Relaxed structures: InAs0.6875Sb0.3125/In0.75Ga0.25As0.5625Sb0.4375 on GaSb(110)

Each layer is strained to the substrate's lattice, and an alloy is one quasirandom cell.

A superlattice of the two layers (As40Ga8In56Sb24), relaxed in r2SCAN:
128
Lattice="8.6394 0 0 0 12.218 0 0 0 35.4526" pbc="T T T"
In 4.263 0.096 1.119
As 2.179 4.54 1.132
Sb 6.468 10.635 1.096
In 0.078 0.011 1.234
As 6.456 4.527 1.182
In 4.331 6.04 1.152
In 8.623 6.013 1.176
As 2.19 10.682 1.197
As 0.019 1.603 3.316
As 4.298 1.569 3.339
As 4.289 7.512 3.307
In 6.474 8.942 3.302
In 2.167 9.058 3.274
In 2.167 3.104 3.352
In 6.469 3.052 3.362
As 0.03 7.499 3.361
In 0.001 0.112 5.447
In 4.306 6.024 5.467
Sb 6.475 10.64 5.513
In 4.311 0.153 5.582
As 2.156 4.541 5.568
As 6.482 4.55 5.557
In 0.014 6.072 5.601
Sb 2.159 10.642 5.559
Sb 0.004 1.543 7.827
As 4.304 1.567 7.829
In 2.235 3.166 7.828
In 6.393 3.151 7.816
As 0.027 7.507 7.843
Sb 4.308 7.526 7.818
In 6.588 9.088 7.815
In 2.068 9.157 7.907
In 4.24 0.082 10.046
As 2.159 4.533 10.093
As 6.481 4.533 10.06
In 4.323 5.999 10.141
In 8.638 6.039 10.053
Sb 6.472 10.641 10.113
As 2.171 10.663 10.059
In 0.086 0.015 10.16
In 2.171 9.055 12.146
In 6.476 3.045 12.235
As 0.026 7.514 12.249
As 0.019 1.589 12.253
As 4.302 1.555 12.268
In 2.165 3.091 12.315
As 4.293 7.513 12.269
In 6.47 8.959 12.327
In 8.633 0.096 14.384
As 6.483 4.553 14.416
In 4.316 6.029 14.43
Sb 2.165 10.639 14.422
In 4.329 0.14 14.514
As 2.155 4.551 14.532
In 0 6.079 14.482
Sb 6.48 10.613 14.569
As 4.341 1.58 16.736
Sb 8.634 1.554 16.746
In 6.402 3.176 16.671
As 8.613 7.482 16.748
In 2.05 9.067 16.704
In 2.253 3.149 16.786
Sb 4.33 7.51 16.803
In 6.573 9.149 16.946
As 6.468 4.519 18.94
In 0.023 5.968 18.926
In 4.376 0.142 18.977
Sb 2.176 10.658 18.969
In 8.571 0.056 19.1
As 2.191 4.438 19.102
In 4.318 5.99 19.137
As 6.451 10.741 19.053
Ga 2.185 2.989 21.128
As 4.274 1.593 21.239
As 0.061 1.685 21.154
In 6.467 3.111 21.165
Sb 8.579 7.584 21.216
In 2.302 9.032 21.219
In 6.365 9.291 21.241
As 4.417 7.527 21.271
In 8.561 0.093 23.23
Sb 2.183 4.63 23.233
Ga 4.379 0.205 23.335
As 6.447 4.68 23.307
Ga 8.529 6.018 23.311
Ga 4.421 6.101 23.258
Sb 2.279 10.842 23.317
As 6.337 10.903 23.333
As 4.372 1.516 25.461
In 6.377 3.199 25.505
Sb 4.363 7.514 25.488
Sb 8.573 7.538 25.461
In 2.163 9.164 25.511
In 6.444 9.37 25.513
Sb 8.616 1.581 25.569
In 2.29 3.097 25.588
In 4.378 0.163 27.773
As 6.442 4.511 27.788
In 0.011 5.934 27.777
Sb 2.185 10.669 27.836
As 6.434 10.756 27.767
In 8.56 0.056 27.895
As 2.211 4.437 27.874
In 4.322 6.031 27.876
As 0.062 1.697 29.944
Ga 2.187 3 29.903
In 6.36 9.278 29.936
As 4.266 1.609 30.037
In 6.461 3.117 30.018
As 4.404 7.528 30.037
Sb 8.571 7.568 30.053
In 2.287 9.031 30.083
In 8.571 0.107 32.021
Sb 2.179 4.623 32.001
Ga 4.401 6.096 32.027
As 6.336 10.93 32.004
Ga 4.365 0.215 32.122
As 6.441 4.68 32.17
Ga 8.54 6.01 32.159
Sb 2.275 10.842 32.183
In 6.446 9.323 34.098
Sb 4.333 7.536 34.232
As 4.346 1.498 34.278
Sb 8.602 7.569 34.28
Sb 8.626 1.57 34.38
In 2.279 3.11 34.359
In 6.371 3.176 34.373
In 2.168 9.249 34.451
